Relaxed surfaces of SnSr3O4 (I-43m)

Miller indices refer to the conventional cell with roughly a = 10.3 Å. A slab's termination, or an adsorbate's site, needn't be the most stable one. Unless it was free, the lattice is the bulk crystal's, which may come from another functional.

A (100) slab (32 O, 8 Sn and 24 Sr atoms), relaxed in r2SCAN with the first 32 atoms held:
64
Lattice="10.3323 0 0 0 10.3323 0 0 0 23.7209" pbc="T T F"
O 7.689 2.643 9.832
O 2.643 7.689 9.832
O 0 0 10.343
Sr 2.59 0 10.343
O 5.166 0 10.343
Sr 7.743 0 10.343
Sr 0 2.59 10.343
Sr 5.166 2.583 10.343
O 0 5.166 10.343
Sr 2.583 5.166 10.343
O 5.166 5.166 10.343
Sr 7.749 5.166 10.343
Sr 0 7.743 10.343
Sr 5.166 7.749 10.343
O 2.643 2.643 10.855
O 7.689 7.689 10.855
Sr 0 0 12.933
Sr 5.166 0 12.926
O 5.678 2.523 12.866
Sn 2.593 2.593 12.936
Sn 7.759 2.573 12.916
O 7.809 4.655 12.866
Sr 0 5.166 12.926
Sr 5.166 5.166 12.92
O 2.523 5.678 12.866
Sn 7.739 7.739 12.936
Sn 2.573 7.759 12.916
O 4.655 7.809 12.866
O 2.643 0.511 12.987
O 0.511 2.643 12.987
O 9.821 7.689 12.987
O 7.689 9.821 12.987
Sn 2.735 2.735 7.166
Sn 7.598 7.598 7.166
Sr 0 0 7.731
Sn 7.921 2.412 7.745
Sn 2.412 7.921 7.745
Sr 5.166 0 7.762
Sr 0 5.166 7.762
Sr 5.166 5.166 7.835
O 7.781 0.324 7.927
O 4.593 2.528 7.921
O 10.008 2.551 7.927
O 2.528 4.593 7.921
O 7.804 5.739 7.921
O 0.324 7.781 7.927
O 5.739 7.804 7.921
O 2.551 10.008 7.927
O 7.77 2.563 15.099
O 2.563 7.77 15.099
O 5.166 5.166 15.328
O 0 0 15.358
O 5.166 0 15.366
Sr 5.097 2.579 15.366
Sr 2.579 5.097 15.366
O 0 5.166 15.366
Sr 7.754 5.236 15.366
Sr 5.236 7.754 15.366
Sr 2.582 0.081 15.47
Sr 0.081 2.582 15.47
Sr 10.251 7.75 15.47
Sr 7.75 10.251 15.47
O 2.545 2.545 15.849
O 7.787 7.787 15.849

A (110) slab (32 O, 8 Sn and 24 Sr atoms), relaxed in r2SCAN:
64
Lattice="8.9481 0 0 -2.9827 8.4363 0 0 0 30.04" pbc="T T F"
Sn 1.783 1.431 7.435
Sr 2.204 8.319 7.59
O 0.107 0.378 7.942
O -0.018 8.32 8.223
O 5.808 1.882 8.264
O 1.652 2.729 9.16
Sr 7.791 1.659 9.37
Sr -1.84 7.292 9.384
Sr 4.421 3.144 9.528
O 2.605 7.205 9.748
Sr 1.33 5.116 9.774
O 5.823 5.22 9.968
Sn 1.353 8.305 11.045
Sn 7.172 4.316 11.227
O -0.045 0.145 11.36
Sr 4.301 6.491 11.396
O 0.094 6.656 11.351
O 6.063 2.595 11.465
Sr 1.535 2.136 11.552
O 2.836 4.349 11.558
O 2.509 7.835 12.73
O 6.38 5.181 12.904
Sr 7.33 1.184 13.081
Sr -1.555 7.455 13.141
Sr 4.43 3.342 13.254
Sr 1.427 5.396 13.303
O 2.667 1.315 13.63
O 0.177 3.064 13.564
O 5.581 8.147 14.859
Sr 4.432 0.112 14.971
Sn 1.423 2.236 15.024
O 5.9 2.24 15.006
O -0.066 6.458 15.034
Sn 4.406 6.454 15.016
Sr 7.414 4.33 15.069
O 2.599 3.929 15.181
O 5.65 5.533 16.41
O 3.159 7.282 16.476
Sr 7.392 1.177 16.737
Sr -1.536 7.56 16.786
Sr 4.41 3.237 16.899
Sr 1.364 5.402 16.959
O 3.398 0.963 17.136
O -0.473 3.617 17.31
O 8.801 0.131 18.482
Sr 4.518 6.354 18.488
Sr 1.319 2.272 18.644
O 0.098 6.814 18.575
O 6.06 2.438 18.689
O 2.938 4.363 18.68
Sn 4.189 0.098 18.813
Sn 7.319 4.087 18.995
O 2.84 1.001 20.072
Sr 7.295 0.897 20.266
O -0.378 2.987 20.292
Sr -1.544 7.362 20.512
Sr 4.125 3.074 20.656
Sr 1.825 5.877 20.67
O 4.634 6.947 20.88
O 5.948 4.102 21.817
O -0.157 6.1 21.776
O 3.089 4.596 22.098
Sr -0.779 4.101 22.45
Sn 4.765 5.649 22.605

A (510) slab (96 O, 24 Sn and 72 Sr atoms), relaxed in r2SCAN with the first 70 atoms held:
192
Lattice="10.3323 0 0 -5.1662 26.3424 0 0 0 28.642" pbc="T T F"
O 2.643 9.112 12.218
Sr 0 9.624 12.266
Sr 5.166 9.625 12.259
Sr 0 22.803 12.261
Sr 5.166 22.796 12.259
O 7.689 10.115 12.419
O 4.655 12.111 12.695
O 2.523 1.561 12.759
O -0.511 12.205 12.837
Sn 2.573 12.15 12.754
Sn 7.739 12.166 12.777
O -2.643 22.755 12.773
Sr -2.583 25.329 12.766
O 0 25.329 12.766
Sr 2.583 25.329 12.766
O 5.166 25.329 12.766
O 2.523 14.201 13.113
Sr 0 1.52 13.272
Sr 5.166 1.513 13.271
Sr 0 14.691 13.272
Sr 5.166 14.692 13.266
O -2.523 15.204 13.314
O 5.678 17.295 13.732
O 7.809 1.36 13.762
O 0 4.053 13.779
Sr 2.577 4.053 13.779
O 5.166 4.053 13.779
Sr 7.756 4.053 13.779
O 7.809 6.745 13.796
Sn -2.573 17.235 13.771
O 0.511 17.153 13.826
Sn 2.593 17.212 13.787
O 2.643 19.243 14.244
Sr 0 6.586 14.286
Sr 5.166 6.592 14.287
Sr 0 19.756 14.292
Sr 5.166 19.757 14.286
O -2.643 20.247 14.445
O 4.655 22.242 14.721
O 2.523 6.544 14.799
O 0 9.119 14.792
Sr 2.583 9.119 14.792
O 5.166 9.119 14.792
Sr 7.749 9.119 14.792
O 2.523 11.693 14.785
Sn -2.593 22.297 14.804
Sn 2.573 22.282 14.781
O -0.511 22.337 14.863
O 2.523 24.333 15.139
Sr 5.166 11.645 15.297
Sr 0 11.651 15.299
Sr 0 24.823 15.299
Sr 5.166 24.824 15.292
O -2.523 25.336 15.34
Sn 2.593 1.025 15.798
Sn 7.759 1.002 15.813
O 0.511 1.084 15.758
O 7.809 11.492 15.788
Sr -2.577 14.184 15.805
O 0 14.184 15.805
Sr 2.577 14.184 15.805
O 5.166 14.184 15.805
O -2.523 16.877 15.822
O 5.678 0.942 15.853
O 7.809 3.033 16.271
Sr 0 3.546 16.312
Sr 5.166 3.545 16.318
Sr 0 16.717 16.312
Sr 5.166 16.724 16.313
O 2.523 4.036 16.471
Sr 2.586 0.41 7.743
Sr 7.745 0.178 7.865
O 5.2 0.351 7.911
O 2.622 2.795 7.853
O 0.02 0.331 7.96
Sr 5.109 2.688 8.29
Sr 0.06 2.664 8.392
O 7.757 2.579 8.563
Sr 2.567 5.079 8.743
Sr 7.75 5.242 8.768
O 7.695 7.712 8.84
Sn -2.526 18.581 8.79
O -0.017 5.176 8.891
O 5.16 5.168 8.902
O -0.536 18.526 8.963
Sn -2.787 23.382 9.044
Sr 5.25 7.659 9.229
Sr 0.009 20.807 9.222
Sr -0.095 7.637 9.325
Sr 5.129 20.917 9.286
O -2.647 20.622 9.44
O 2.554 7.626 9.513
O 2.589 21.07 9.47
Sn 2.392 23.136 9.623
Sr 7.739 10.069 9.847
O -0.016 10.135 9.91
O 5.161 10.138 9.872
Sr 2.577 10.221 9.854
O 2.62 12.773 9.876
O 5.72 23.135 9.877
O 0.326 23.183 9.894
O -2.513 25.125 10.049
Sr -0.03 25.731 10.1
Sr 5.162 25.755 10.152
Sr 5.076 12.65 10.262
O 2.561 26.339 10.308
Sr 0.065 12.632 10.365
O 7.72 12.618 10.634
Sn 2.611 2.011 10.73
O 4.679 2.041 10.722
Sn 7.754 2.067 10.662
Sr 2.562 15.065 10.728
O -2.764 17.747 10.695
O 9.813 2.141 10.834
Sr -2.582 15.176 10.783
O -0.022 15.112 10.883
O 5.162 15.143 10.899
O 2.477 4.051 11.052
Sr 0.007 17.638 11.152
Sr -0.007 4.6 11.287
Sr 5.162 4.608 11.263
O 7.791 5.089 11.277
Sr 5.151 17.607 11.312
Sn 2.592 7.14 11.608
O 5.687 7.201 11.709
O 2.62 17.586 11.656
O 5.128 20.21 11.68
O 2.702 23.047 11.679
O 0.535 7.051 11.801
Sn 7.764 7.124 11.75
Sr -2.581 20.21 11.848
Sr 2.559 20.228 11.804
O 0.003 20.269 11.808
Sr -2.583 19.208 16.825
O 5.171 19.219 16.827
Sr 2.605 19.252 16.838
O 2.565 21.842 16.836
O -0.532 6.084 16.897
Sn 2.544 6.114 16.9
O 2.489 16.698 16.9
O 0.017 19.228 16.876
Sn 7.709 6.094 17.009
O 4.617 6.235 17.083
O 7.696 8.18 17.084
Sr 5.2 21.766 17.239
Sr -0.144 8.69 17.256
Sr 5.196 8.756 17.324
O 2.731 9.348 17.254
Sr 0.02 21.747 17.296
O 0.553 11.256 17.69
O 5.519 11.276 17.687
O -2.442 21.509 17.847
Sr -2.595 24.293 17.787
Sr 2.59 24.32 17.753
O 5.169 24.262 17.782
O 2.625 0.536 17.912
Sn 7.598 11.354 17.894
O -0.022 24.298 17.917
O -2.604 13.446 18.11
O 2.622 14.013 18.233
Sr 5.17 0.543 18.273
Sr 0.008 13.686 18.341
Sr -0.029 0.501 18.428
Sn 2.4 10.923 18.435
Sr 5.169 13.683 18.376
O 5.139 3.018 18.67
O -0.032 3.057 18.691
O -0.569 16.164 18.679
O 4.844 16.195 18.669
Sr 2.543 2.935 18.79
Sr 7.744 2.983 18.808
O 7.574 0.414 18.898
Sn 2.76 16.019 18.865
O 7.657 5.423 18.993
O -2.642 18.153 19.069
Sr 0.178 5.378 19.261
Sr 0.008 18.718 19.293
O 2.681 19.298 19.305
Sr 4.939 5.34 19.365
Sr 5.183 18.708 19.357
Sn -2.414 16.197 19.492
O 2.569 5.091 19.63
O 5.501 21.237 19.626
O 0.591 21.241 19.693
Sn -2.752 21.345 19.908
O -2.593 23.417 20.101
O 2.488 23.912 20.16
Sr -0.003 23.494 20.303
Sr 5.168 23.658 20.347
Sn 2.472 20.962 20.418
O 4.643 25.945 20.608
Sn 2.649 25.928 20.815

A (310) slab (64 O, 16 Sn and 48 Sr atoms), relaxed in r2SCAN with the first 44 atoms held:
128
Lattice="10.3323 0 0 -5.1662 16.3368 0 0 0 28.6217" pbc="T T F"
O 7.809 1.321 11.965
O -2.643 8.881 12.365
O 5.678 3.343 12.639
O 0.511 3.191 12.715
Sn 2.593 3.255 12.683
Sn 7.759 3.28 12.671
Sr -2.583 11.436 12.677
O 0 11.436 12.677
Sr 2.583 11.436 12.677
O 5.166 11.436 12.677
O -2.643 13.991 12.99
O 2.643 5.214 13.389
Sr 0 5.716 13.5
Sr 5.166 5.718 13.494
Sr 0 13.88 13.492
Sr 5.166 13.886 13.494
O 7.689 6.184 13.713
O 2.643 13.667 13.96
O 4.655 8.13 14.235
O 0 0 14.311
Sr 2.577 0 14.311
O 5.166 0 14.311
Sr 7.756 0 14.311
Sn 2.573 8.162 14.298
Sn 7.739 8.175 14.323
O -0.511 8.206 14.387
O 7.809 2.669 14.662
O 2.523 10.153 14.909
Sr 0 2.451 15.128
Sr 5.166 2.457 15.13
Sr 0 10.619 15.128
Sr 5.166 10.621 15.122
O -2.523 11.123 15.232
O 2.523 2.346 15.632
O 0 4.901 15.945
Sr 2.583 4.901 15.945
O 5.166 4.901 15.945
Sr 7.749 4.901 15.945
Sn -2.573 13.082 15.938
O 5.678 13.146 15.906
O 0.511 12.993 15.983
Sn 2.593 13.057 15.951
O 2.523 7.456 16.257
O 2.643 15.016 16.657
Sn 7.792 5.322 7.895
Sr -2.584 13.385 7.864
Sr 2.576 13.167 7.963
O 0.036 13.331 8.026
O -0.558 5.212 8.056
O 5.179 13.308 8.07
O -2.543 15.748 8.278
Sr 0.025 7.429 8.62
Sr 5.098 7.492 8.688
Sn -2.802 9.91 8.73
Sr -0.066 15.599 8.665
O 7.7 7.287 8.823
Sr 5.228 15.565 8.775
O 2.589 7.63 8.893
O 2.587 15.487 8.947
Sn 2.399 9.662 9.313
Sr 2.556 1.566 9.415
Sr 7.758 1.685 9.473
O 5.7 9.606 9.54
O -0.034 1.631 9.59
O 5.168 1.625 9.619
O 0.343 9.66 9.617
O 7.544 4.242 9.665
O -2.517 11.524 9.962
Sr 0.013 4.06 10.126
Sr -0.043 12.127 10.094
Sr 5.167 12.139 10.134
Sr 5.142 3.982 10.3
O 2.558 12.721 10.374
O 2.611 3.925 10.621
O 5.126 6.508 10.981
Sn -2.563 14.666 11.026
O -0.496 14.687 11.021
Sn 2.587 14.723 10.972
O 0.003 6.548 11.112
Sr 2.562 6.522 11.114
Sr 7.748 6.495 11.137
O 4.64 14.785 11.154
O 2.728 9.31 11.333
O 2.494 0.324 11.597
Sr 0.001 0.842 11.898
Sr 5.158 0.776 11.881
Sr 0.002 8.977 11.937
Sr 5.183 9.005 11.881
Sr 0.03 7.348 16.731
Sr 5.154 7.372 16.687
Sr 5.156 15.523 16.716
Sr 0.002 15.577 16.745
O -2.647 16.038 16.988
O 7.917 7.037 17.272
Sr -2.596 9.795 17.522
Sr 2.582 9.84 17.498
O 5.162 9.78 17.516
O 9.798 1.614 17.626
O -0.02 9.802 17.649
Sn 7.709 1.614 17.746
Sn 2.541 1.69 17.677
O 4.62 1.757 17.845
O -2.55 12.347 17.972
O 7.699 3.664 18.082
Sr -0.167 4.181 18.337
Sr -0.01 12.324 18.323
Sr 5.206 4.232 18.401
O 2.786 4.871 18.388
Sr 5.141 12.257 18.474
O 2.387 12.092 18.933
O 5.539 6.637 19.006
O -0.031 14.729 19.015
O 5.129 14.752 19.035
O 0.554 6.582 19.06
Sr -2.627 14.637 19.115
Sr 2.575 14.656 19.154
Sn 7.605 6.668 19.308
O 7.66 0.716 19.635
O -2.572 8.712 19.731
Sn 2.43 6.249 19.785
O 2.51 9.103 19.824
Sr 0.16 0.644 19.887
Sr -0.018 8.741 19.936
Sr 4.941 0.599 20.003
Sr 5.19 8.894 20.01
O 2.565 0.336 20.215
O 4.624 11.124 20.542
Sn 2.634 11.037 20.729
